Relaxed point defects in Ga14SO20 (P-1)

Each is one defect in a periodic cell, named by the atoms that it adds and removes. Nearby atoms may have rearranged, and its site needn't be the most stable one. Unless it was free, the lattice is the bulk crystal's, which may come from another functional.

Ga in place of one S atom (Ga57O80S3, charge -1), loosely relaxed in r2SCAN:
140
Lattice="6.6568 -8.696 -0.006 1.423 4.2232 -11.3742 8.6849 8.681 0.0132" pbc="T T T"
Ga 8.91 1.31 -11.278
Ga 9.92 9.999 -11.281
Ga 4.417 2.292 -11.205
Ga 12.11 2.25 -11.171
O 7.321 0.019 -11.115
O 8.336 8.749 -11.068
O 6.714 -2.698 -10.903
S 14.958 2.85 -10.886
S 7.278 2.851 -10.891
O 7.713 5.996 -10.935
O 4.558 0.714 -10.208
O 12.24 0.696 -10.165
O 12.352 3.605 -9.911
O 4.643 3.674 -9.931
O 12.792 6.522 -9.925
Ga 7.994 4.609 -9.78
Ga 15.695 4.584 -9.774
O 5.155 6.551 -9.767
Ga 11.733 8.274 -9.654
Ga 10.727 -0.403 -9.608
Ga 6.273 0.41 -9.575
Ga 11.258 5.189 -9.608
Ga 3.63 5.297 -9.462
Ga 7.285 9.085 -9.529
O 9.497 1.096 -9.407
O 10.198 6.971 -9.396
O 10.533 9.794 -9.424
O 9.244 -1.718 -9.295
O 2.066 4.17 -9.267
O 9.684 4.139 -9.211
O 6.412 -1.146 -8.554
O 7.446 7.547 -8.51
O 6.541 1.746 -8.3
O 14.241 1.737 -8.289
Ga 2.154 2.545 -8.318
Ga 9.81 2.523 -8.294
O 6.887 4.695 -8.289
O 14.571 4.68 -8.302
Ga 5.401 3.316 -8.136
Ga 13.085 3.294 -8.141
Ga 5.888 6.508 -7.953
Ga 13.556 6.464 -8.023
Ga 8.105 -1.417 -7.867
Ga 9.152 7.275 -7.885
O 11.345 -0.664 -7.76
O 12.038 5.118 -7.8
O 12.359 7.994 -7.824
O 4.363 5.098 -7.685
O 3.846 2.274 -7.623
O 11.52 2.273 -7.62
O 8.187 -3.028 -6.938
O 9.211 5.675 -6.949
O 7.735 -5.887 -6.797
O 8.733 2.794 -6.774
O 8.424 -0.037 -6.708
Ga 4.006 0.7 -6.675
O 9.498 8.657 -6.726
Ga 11.693 0.725 -6.635
Ga 7.225 1.492 -6.507
Ga 14.93 1.473 -6.509
Ga 6.657 -4.118 -6.438
Ga 7.676 4.595 -6.431
Ga 10.917 5.346 -6.33
Ga 9.868 -3.336 -6.249
O 5.487 -2.569 -6.233
O 6.169 3.268 -6.213
O 13.843 3.257 -6.207
O 6.495 6.135 -6.175
O 5.703 0.397 -6.02
O 13.401 0.402 -6.002
O 11.043 3.796 -5.356
O 3.356 3.801 -5.267
O 10.266 -1.92 -5.169
O 10.577 0.955 -5.15
O 11.324 6.74 -5.236
Ga 5.871 -1.187 -5.103
O 2.931 0.982 -5.148
Ga 6.865 7.53 -5.046
Ga 10.124 8.261 -4.956
Ga 9.079 -0.379 -4.935
Ga 1.838 2.71 -4.794
Ga 9.505 2.731 -4.848
Ga 5.101 3.543 -4.706
Ga 12.75 3.513 -4.704
O 7.301 -4.456 -4.636
O 8.006 1.421 -4.586
O 8.297 4.248 -4.64
O 9.044 10.104 -4.579
O 8.576 7.183 -4.467
O 7.563 -1.507 -4.445
O 12.892 1.943 -3.761
O 5.239 1.98 -3.761
O 4.408 -3.782 -3.566
O 4.756 -0.974 -3.644
O 12.39 -0.917 -3.594
O 5.438 4.945 -3.565
Ga 7.629 -3.083 -3.466
Ga 8.646 5.625 -3.473
Ga 3.213 -2.274 -3.406
Ga 10.89 -2.238 -3.363
Ga 3.73 0.838 -3.29
O 2.211 -0.567 -3.177
Ga 11.341 0.918 -3.245
O 9.866 -0.483 -3.078
Ga 6.926 1.692 -3.055
Ga 14.588 1.659 -3.07
O 10.184 2.465 -3.063
O 2.492 2.415 -2.888
O 10.353 5.337 -2.852
O 9.352 -3.315 -2.843
O 14.7 0.007 -2.236
O 7.084 0.051 -2.206
O 6.18 -5.566 -2.001
O 6.56 -2.777 -1.97
O 7.569 5.916 -1.97
O 7.294 3.117 -1.942
Ga 9.6 -4.793 -1.766
Ga 5.524 -1.03 -1.801
Ga 13.146 -0.979 -1.754
Ga 10.474 3.809 -1.814
Ga 6.097 4.645 -1.751
Ga 5.012 -4.069 -1.727
Ga 1.099 -0.358 -1.626
Ga 8.746 -0.378 -1.61
O 4.54 0.564 -1.596
O 3.945 -2.314 -1.455
O 12.047 0.607 -1.471
O 11.608 -2.273 -1.441
O 12.179 3.53 -1.161
O 4.649 3.595 -1.167
Ga 2.057 1.499 -0.76
S 9.447 1.352 -0.472
O 9.942 6.837 -0.496
O 8.942 -1.758 -0.44
O 8.579 -4.432 -0.229
Ga 4.466 1.934 -0.228
Ga 12.27 1.948 -0.198
O 9.463 4.13 -0.249
Ga 6.831 -5.901 -0.122
Ga 7.796 2.86 -0.062

Ga in place of one S atom (Ga57O80S3, charge -3), loosely relaxed in r2SCAN:
140
Lattice="6.6568 -8.696 -0.006 1.423 4.2232 -11.3742 8.6849 8.681 0.0132" pbc="T T T"
Ga 9.913 10.011 -11.277
Ga 8.921 1.368 -11.224
Ga 12.106 2.246 -11.179
Ga 4.383 2.264 -11.199
O 7.289 0.053 -11.121
O 8.334 8.758 -11.056
O 7.735 6.001 -10.953
O 6.74 -2.688 -10.902
S 7.293 2.875 -10.895
S 14.968 2.876 -10.887
O 4.546 0.658 -10.229
O 12.233 0.74 -10.127
O 4.704 3.494 -9.857
O 12.357 3.604 -9.908
O 12.798 6.496 -9.934
Ga 8.002 4.631 -9.779
Ga 15.748 4.603 -9.762
O 5.278 6.695 -9.798
Ga 3.62 5.188 -9.694
Ga 11.731 8.252 -9.659
Ga 10.703 -0.403 -9.602
Ga 6.263 0.405 -9.573
Ga 11.27 5.183 -9.617
Ga 7.27 9.072 -9.52
O 9.495 1.153 -9.353
O 10.204 6.96 -9.399
O 10.533 9.765 -9.425
O 9.211 -1.617 -9.261
O 9.692 4.163 -9.199
O 2.031 4.108 -9.137
O 6.385 -1.14 -8.537
O 7.467 7.556 -8.484
O 6.565 1.721 -8.284
O 14.244 1.734 -8.282
Ga 2.166 2.489 -8.286
Ga 9.821 2.561 -8.26
O 6.911 4.695 -8.284
O 14.574 4.686 -8.302
Ga 5.403 3.285 -8.11
Ga 13.096 3.291 -8.142
Ga 13.558 6.444 -8.021
Ga 5.873 6.501 -8
Ga 8.096 -1.371 -7.869
Ga 9.166 7.269 -7.88
O 4.37 5.12 -7.812
O 12.035 5.109 -7.794
O 12.345 7.948 -7.833
O 11.333 -0.665 -7.737
O 3.858 2.204 -7.606
O 11.53 2.289 -7.595
O 8.167 -2.978 -6.928
O 9.217 5.672 -6.938
O 7.725 -5.908 -6.784
O 8.426 -0.022 -6.675
Ga 4.027 0.632 -6.674
O 8.736 2.811 -6.75
O 9.492 8.65 -6.726
Ga 11.688 0.724 -6.636
Ga 7.226 1.487 -6.488
Ga 14.92 1.465 -6.496
Ga 6.666 -4.097 -6.437
Ga 9.899 -3.282 -6.371
Ga 7.664 4.601 -6.425
Ga 10.921 5.344 -6.317
O 5.467 -2.575 -6.217
O 6.166 3.265 -6.211
O 13.843 3.262 -6.206
O 6.477 6.135 -6.195
O 5.726 0.356 -6.019
O 13.391 0.399 -5.994
O 3.379 3.843 -5.43
O 11.05 3.792 -5.346
O 10.254 -1.943 -5.163
O 2.933 0.902 -5.205
O 11.303 6.731 -5.216
Ga 5.879 -1.212 -5.069
O 10.583 0.949 -5.143
Ga 6.845 7.519 -5.049
Ga 9.083 -0.401 -4.926
Ga 1.868 2.733 -4.907
Ga 10.114 8.278 -4.942
Ga 9.507 2.733 -4.842
O 7.297 -4.448 -4.656
Ga 5.043 3.538 -4.715
Ga 12.761 3.517 -4.693
O 8.018 1.426 -4.574
O 8.299 4.256 -4.633
O 9.041 10.094 -4.599
O 8.561 7.176 -4.476
O 7.571 -1.523 -4.411
O 12.912 1.945 -3.755
O 5.259 1.961 -3.809
O 4.385 -3.767 -3.563
O 4.746 -0.966 -3.63
O 12.372 -0.93 -3.597
O 5.439 4.942 -3.594
Ga 8.641 5.634 -3.461
Ga 7.662 -3.122 -3.436
Ga 3.195 -2.255 -3.384
Ga 10.836 -2.305 -3.34
Ga 3.691 0.88 -3.284
Ga 11.365 0.897 -3.259
O 2.196 -0.566 -3.162
O 2.625 2.479 -3.221
O 9.863 -0.506 -3.076
Ga 6.918 1.706 -3.063
Ga 14.631 1.678 -3.063
O 10.197 2.451 -3.066
O 10.345 5.321 -2.852
O 9.347 -3.423 -2.764
O 14.699 0.011 -2.246
O 7.078 0.073 -2.204
O 6.164 -5.521 -2.019
O 6.544 -2.752 -1.984
O 7.297 3.131 -1.954
O 7.547 5.914 -1.975
Ga 5.512 -1.006 -1.797
Ga 13.15 -0.977 -1.762
Ga 10.473 3.793 -1.812
Ga 6.063 4.644 -1.767
Ga 9.469 -5.061 -1.699
Ga 5.006 -4.039 -1.721
Ga 8.736 -0.365 -1.619
Ga 1.119 -0.259 -1.584
O 4.53 0.588 -1.591
O 12.049 0.607 -1.472
O 3.936 -2.309 -1.443
O 11.61 -2.261 -1.444
O 12.178 3.524 -1.167
O 4.638 3.618 -1.185
Ga 2.036 1.498 -0.573
S 9.451 1.365 -0.48
O 9.924 6.835 -0.524
O 8.947 -1.705 -0.421
O 9.449 4.129 -0.258
Ga 12.304 1.947 -0.199
Ga 4.458 1.986 -0.227
Ga 6.879 -5.833 -0.132
O 8.554 -4.338 -0.144
Ga 7.795 2.872 -0.075

Ga in place of one S atom (Ga57O80S3, charge +2, atomic moments summing to 0.8 μB), loosely relaxed in r2SCAN:
140
Lattice="6.6568 -8.696 -0.006 1.423 4.2232 -11.3742 8.6849 8.681 0.0132" pbc="T T T"
Ga 8.884 1.337 -11.288
Ga 9.903 9.995 -11.252
Ga 4.416 2.271 -11.178
Ga 12.093 2.265 -11.17
O 7.299 0.072 -11.088
O 8.322 8.738 -11.082
O 6.878 -2.732 -10.958
S 14.939 2.849 -10.877
S 7.248 2.893 -10.886
O 7.859 5.986 -10.903
O 4.552 0.703 -10.203
O 12.221 0.669 -10.216
O 5.088 6.5 -9.973
O 12.353 3.589 -9.897
O 4.648 3.668 -9.945
O 12.848 6.502 -9.945
Ga 15.694 4.566 -9.751
Ga 8.045 4.587 -9.733
Ga 10.73 -0.408 -9.647
Ga 11.284 5.184 -9.615
Ga 11.743 8.261 -9.647
O 9.182 -1.765 -9.472
Ga 6.246 0.409 -9.535
Ga 3.604 5.229 -9.511
Ga 7.273 9.109 -9.538
O 9.496 1.073 -9.448
O 10.224 6.968 -9.404
O 10.524 9.771 -9.417
O 2.061 4.136 -9.267
O 9.719 4.107 -9.201
O 6.428 -1.17 -8.58
O 7.414 7.526 -8.564
O 14.232 1.738 -8.29
O 6.547 1.755 -8.299
Ga 2.142 2.519 -8.31
Ga 9.821 2.489 -8.29
O 6.879 4.711 -8.297
O 14.574 4.691 -8.29
Ga 5.402 3.316 -8.13
Ga 13.067 3.29 -8.116
Ga 5.895 6.475 -7.959
Ga 13.564 6.453 -8.011
Ga 8.118 -1.434 -7.903
Ga 9.131 7.278 -7.914
O 11.332 -0.724 -7.834
O 12.044 5.125 -7.796
O 12.382 7.989 -7.829
O 4.359 5.136 -7.74
O 11.52 2.221 -7.624
O 3.845 2.283 -7.629
O 8.212 -3.031 -6.963
O 9.207 5.688 -6.953
O 7.728 -5.894 -6.792
O 8.735 2.784 -6.781
O 8.44 -0.057 -6.738
Ga 4.018 0.705 -6.694
Ga 11.683 0.665 -6.654
O 9.472 8.651 -6.735
Ga 7.239 1.484 -6.511
Ga 14.905 1.471 -6.511
Ga 6.658 -4.102 -6.435
Ga 7.683 4.596 -6.422
Ga 9.887 -3.339 -6.255
Ga 10.916 5.373 -6.33
O 5.492 -2.55 -6.204
O 6.167 3.274 -6.211
O 13.846 3.26 -6.207
O 6.497 6.131 -6.168
O 5.7 0.42 -5.991
O 13.389 0.379 -6.007
O 11.052 3.822 -5.355
O 3.363 3.799 -5.257
O 10.271 -1.92 -5.174
O 10.588 0.937 -5.156
O 2.931 0.989 -5.159
O 11.329 6.759 -5.203
Ga 5.858 -1.162 -5.075
Ga 6.87 7.521 -5.03
Ga 10.108 8.268 -4.974
Ga 9.083 -0.386 -4.942
Ga 1.823 2.715 -4.865
Ga 9.536 2.721 -4.87
Ga 12.754 3.528 -4.708
Ga 5.117 3.552 -4.699
O 7.298 -4.458 -4.631
O 8.021 1.409 -4.593
O 8.296 4.222 -4.636
O 9.054 10.101 -4.564
O 7.543 -1.472 -4.403
O 8.581 7.194 -4.415
O 5.241 2.002 -3.69
O 12.912 1.977 -3.732
O 4.748 -0.873 -3.559
O 12.383 -0.908 -3.58
O 4.432 -3.765 -3.55
Ga 7.609 -3.07 -3.474
O 5.422 4.939 -3.535
Ga 8.635 5.59 -3.477
Ga 3.205 -2.279 -3.388
Ga 10.886 -2.222 -3.365
Ga 3.758 0.862 -3.37
Ga 11.345 0.923 -3.236
O 2.206 -0.532 -3.149
O 9.836 -0.479 -3.067
Ga 6.974 1.729 -3.074
Ga 14.603 1.69 -3.063
O 10.199 2.478 -3.071
O 9.336 -3.301 -2.855
O 2.481 2.368 -2.825
O 10.346 5.372 -2.81
O 14.667 0.05 -2.197
O 6.969 0.12 -2.122
O 6.551 -2.781 -1.954
O 7.582 5.941 -1.963
O 6.287 -5.613 -1.89
O 7.273 3.131 -1.92
Ga 9.57 -4.76 -1.811
Ga 10.513 3.806 -1.817
Ga 5.041 -4.075 -1.728
Ga 5.469 -1.021 -1.746
Ga 13.114 -0.976 -1.741
Ga 6.095 4.669 -1.729
Ga 9.653 8.137 -1.72
Ga 8.68 -0.38 -1.615
O 12.072 0.626 -1.459
O 3.929 -2.269 -1.446
O 11.599 -2.286 -1.433
O 4.106 0.722 -1.356
O 12.229 3.539 -1.16
O 4.594 3.595 -1.156
Ga 2.198 1.342 -1.055
O 8.921 -1.804 -0.479
S 9.477 1.323 -0.487
O 9.929 6.884 -0.433
O 8.459 -4.575 -0.278
O 9.483 4.148 -0.258
Ga 12.363 1.956 -0.195
Ga 4.747 2.064 -0.142
Ga 7.899 2.889 -0.069
Ga 6.86 -5.767 -0.017

Ga in place of one S atom (Ga57O80S3, charge +4, atomic moments summing to 0.7 μB), loosely relaxed in r2SCAN:
140
Lattice="6.6568 -8.696 -0.006 1.423 4.2232 -11.3742 8.6849 8.681 0.0132" pbc="T T T"
Ga 8.221 -1.517 -11.353
Ga 8.868 1.339 -11.327
Ga 9.342 7.192 -11.301
Ga 4.401 2.322 -11.22
Ga 10.011 10.16 -11.199
O 7.272 0.111 -11.095
Ga 12.036 2.274 -11.147
O 8.248 8.762 -11.137
O 7.826 6.013 -10.994
O 6.847 -2.716 -10.927
S 7.236 2.921 -10.902
S 14.937 2.857 -10.826
O 12.208 0.649 -10.265
O 4.532 0.751 -10.222
O 4.969 6.464 -10.089
O 12.347 3.606 -9.9
O 4.643 3.665 -9.927
O 12.81 6.538 -9.924
Ga 8.04 4.632 -9.779
Ga 10.722 -0.452 -9.713
Ga 15.699 4.586 -9.723
Ga 11.283 5.195 -9.614
Ga 11.756 8.303 -9.626
O 9.129 -1.802 -9.519
Ga 6.22 0.442 -9.538
O 9.516 1.061 -9.513
Ga 3.606 5.211 -9.478
Ga 7.235 9.114 -9.528
O 10.171 7.028 -9.43
O 10.542 9.819 -9.4
O 2.059 4.14 -9.245
O 9.713 4.131 -9.238
O 6.403 -1.14 -8.573
O 7.4 7.514 -8.591
Ga 9.837 2.483 -8.356
O 14.216 1.736 -8.284
O 6.554 1.77 -8.304
Ga 2.159 2.547 -8.268
O 14.564 4.711 -8.272
O 6.884 4.754 -8.321
Ga 5.41 3.321 -8.128
Ga 13.058 3.306 -8.102
Ga 13.551 6.468 -7.988
Ga 8.099 -1.437 -7.918
O 11.339 -0.734 -7.881
Ga 5.905 6.489 -7.885
Ga 9.11 7.296 -7.9
O 12.025 5.153 -7.783
O 12.364 8.007 -7.808
O 4.375 5.163 -7.715
O 11.524 2.21 -7.645
O 3.856 2.303 -7.592
O 8.219 -3.017 -6.946
O 9.226 5.716 -6.946
O 7.737 -5.882 -6.768
O 8.762 2.759 -6.843
O 8.467 -0.076 -6.747
Ga 11.713 0.643 -6.686
Ga 4.049 0.719 -6.684
O 9.47 8.663 -6.733
Ga 7.273 1.475 -6.534
Ga 14.885 1.477 -6.497
Ga 7.707 4.597 -6.485
Ga 6.661 -4.09 -6.416
Ga 10.917 5.407 -6.284
Ga 9.891 -3.325 -6.231
O 5.492 -2.538 -6.181
O 6.181 3.302 -6.228
O 13.858 3.257 -6.203
O 6.551 6.142 -6.12
O 13.401 0.336 -5.999
O 5.726 0.444 -5.966
O 11.09 3.832 -5.364
O 10.634 0.932 -5.167
O 3.394 3.818 -5.207
O 10.324 -1.923 -5.134
Ga 5.911 -1.15 -5.075
O 2.961 0.976 -5.129
O 11.314 6.797 -5.127
Ga 9.62 2.665 -4.969
Ga 6.947 7.511 -4.951
Ga 10.096 8.31 -4.975
Ga 9.124 -0.391 -4.942
Ga 1.833 2.716 -4.887
O 8.328 4.114 -4.762
Ga 12.776 3.509 -4.699
Ga 5.173 3.634 -4.694
O 7.311 -4.454 -4.611
O 8.079 1.383 -4.613
O 9.061 10.102 -4.578
O 7.582 -1.463 -4.372
O 8.64 7.233 -4.248
O 12.962 1.968 -3.708
O 5.314 2.089 -3.66
O 4.762 -0.854 -3.568
O 4.398 -3.777 -3.535
Ga 7.669 -3.069 -3.462
O 12.465 -0.862 -3.487
O 5.56 4.991 -3.472
Ga 3.24 -2.274 -3.379
Ga 3.889 0.913 -3.416
Ga 10.928 -2.206 -3.318
Ga 11.382 0.95 -3.224
Ga 8.25 4.842 -3.162
Ga 7.058 1.784 -3.106
O 10.235 2.522 -3.097
O 2.143 -0.493 -2.987
O 9.881 -0.468 -3.043
Ga 14.66 1.689 -3.034
O 9.388 -3.356 -2.83
O 2.406 2.257 -2.834
O 10.124 5.389 -2.773
Ga 9.249 7.211 -2.387
O 6.972 0.202 -2.118
O 7.425 3.384 -2.117
O 6.575 -2.758 -1.956
O 14.984 0.173 -1.986
O 6.287 -5.587 -1.871
O 7.681 6.112 -1.907
Ga 9.486 -4.882 -1.838
Ga 5.501 -1.029 -1.76
Ga 10.532 3.812 -1.784
Ga 5.047 -4.069 -1.721
Ga 13.143 -0.854 -1.642
Ga 8.684 -0.334 -1.624
O 3.923 -2.288 -1.483
Ga 1.911 0.763 -1.52
Ga 5.917 4.7 -1.532
O 11.613 -2.272 -1.38
O 3.993 0.635 -1.397
O 12.084 0.687 -1.421
O 4.531 3.477 -1.211
O 12.228 3.568 -1.133
O 8.899 -1.783 -0.506
S 9.452 1.402 -0.505
O 9.955 7.124 -0.544
O 8.429 -4.676 -0.295
Ga 4.652 1.941 -0.185
O 9.472 4.249 -0.237
Ga 12.352 2.007 -0.144

Ga in place of one S atom (Ga57O80S3, charge -2, atomic moments summing to 0.7 μB), loosely relaxed in r2SCAN:
140
Lattice="6.6568 -8.696 -0.006 1.423 4.2232 -11.3742 8.6849 8.681 0.0132" pbc="T T T"
Ga 8.916 1.339 -11.256
Ga 9.916 10.003 -11.279
Ga 12.11 2.247 -11.175
Ga 4.399 2.282 -11.204
O 7.306 0.038 -11.115
O 8.332 8.753 -11.063
O 6.722 -2.692 -10.9
S 7.288 2.862 -10.894
S 14.962 2.863 -10.888
O 7.721 6.001 -10.945
O 4.551 0.689 -10.22
O 12.237 0.711 -10.151
O 4.681 3.582 -9.891
O 12.355 3.603 -9.909
O 12.794 6.509 -9.929
Ga 7.997 4.621 -9.78
Ga 15.719 4.594 -9.768
O 5.217 6.61 -9.777
Ga 11.732 8.265 -9.656
Ga 10.717 -0.405 -9.602
Ga 6.267 0.407 -9.573
Ga 11.264 5.186 -9.611
Ga 3.631 5.262 -9.586
Ga 7.278 9.078 -9.523
O 9.5 1.122 -9.384
O 10.201 6.965 -9.399
O 10.531 9.78 -9.425
O 9.238 -1.671 -9.266
O 2.047 4.142 -9.199
O 9.688 4.149 -9.206
O 6.402 -1.143 -8.544
O 7.455 7.548 -8.498
O 6.554 1.733 -8.293
O 14.242 1.735 -8.286
Ga 2.16 2.522 -8.305
Ga 9.815 2.539 -8.281
O 6.901 4.696 -8.285
O 14.571 4.684 -8.301
Ga 5.402 3.303 -8.128
Ga 13.089 3.293 -8.14
Ga 5.88 6.501 -7.97
Ga 13.559 6.455 -8.022
Ga 8.103 -1.4 -7.863
Ga 9.158 7.271 -7.883
O 4.366 5.112 -7.752
O 12.037 5.114 -7.797
O 12.353 7.972 -7.83
O 11.343 -0.664 -7.75
O 3.852 2.241 -7.619
O 11.525 2.279 -7.609
O 8.177 -3.006 -6.929
O 9.216 5.673 -6.944
O 7.729 -5.897 -6.792
O 8.735 2.8 -6.764
O 8.426 -0.03 -6.692
Ga 4.015 0.67 -6.677
O 9.494 8.653 -6.728
Ga 11.69 0.724 -6.635
Ga 7.226 1.489 -6.499
Ga 14.924 1.469 -6.503
Ga 6.66 -4.107 -6.436
Ga 7.672 4.597 -6.428
Ga 9.887 -3.309 -6.311
Ga 10.92 5.347 -6.321
O 5.476 -2.57 -6.224
O 6.17 3.267 -6.214
O 13.842 3.259 -6.208
O 6.487 6.134 -6.18
O 5.714 0.379 -6.02
O 13.395 0.4 -5.998
O 3.373 3.822 -5.355
O 11.048 3.794 -5.352
O 10.26 -1.931 -5.165
O 2.931 0.941 -5.182
O 11.312 6.737 -5.222
Ga 5.869 -1.196 -5.083
O 10.58 0.952 -5.146
Ga 6.856 7.526 -5.046
Ga 9.08 -0.39 -4.93
Ga 1.855 2.725 -4.859
Ga 10.118 8.274 -4.948
Ga 9.507 2.732 -4.845
Ga 5.077 3.541 -4.712
Ga 12.757 3.516 -4.698
O 7.298 -4.449 -4.648
O 8.013 1.424 -4.58
O 8.298 4.251 -4.637
O 9.04 10.1 -4.595
O 8.57 7.18 -4.474
O 7.564 -1.513 -4.426
O 12.904 1.946 -3.756
O 5.246 1.972 -3.783
O 4.397 -3.773 -3.564
O 4.748 -0.966 -3.634
O 12.38 -0.923 -3.595
O 5.442 4.943 -3.579
Ga 7.649 -3.101 -3.451
Ga 8.644 5.63 -3.469
Ga 3.202 -2.261 -3.39
Ga 10.866 -2.272 -3.351
Ga 3.699 0.869 -3.281
Ga 11.354 0.909 -3.252
O 2.2 -0.563 -3.167
O 9.866 -0.495 -3.078
Ga 6.921 1.698 -3.061
Ga 14.615 1.671 -3.067
O 2.552 2.452 -3.093
O 10.191 2.459 -3.065
O 10.349 5.329 -2.855
O 9.353 -3.373 -2.8
O 14.703 0.01 -2.244
O 7.081 0.063 -2.203
O 6.176 -5.545 -2.005
O 6.556 -2.766 -1.976
O 7.557 5.914 -1.975
O 7.292 3.122 -1.948
Ga 5.517 -1.017 -1.8
Ga 13.152 -0.976 -1.76
Ga 10.473 3.803 -1.813
Ga 6.078 4.645 -1.757
Ga 9.526 -4.938 -1.741
Ga 5.012 -4.055 -1.725
Ga 8.742 -0.374 -1.616
Ga 1.112 -0.304 -1.599
O 4.529 0.574 -1.59
O 12.05 0.608 -1.472
O 3.944 -2.311 -1.448
O 11.613 -2.266 -1.442
O 12.178 3.529 -1.165
O 4.638 3.606 -1.176
Ga 2.038 1.478 -0.611
S 9.45 1.355 -0.475
O 9.931 6.828 -0.516
O 8.947 -1.735 -0.434
O 9.452 4.125 -0.254
O 8.558 -4.391 -0.192
Ga 12.285 1.949 -0.199
Ga 4.459 1.96 -0.23
Ga 6.852 -5.868 -0.122
Ga 7.796 2.865 -0.069
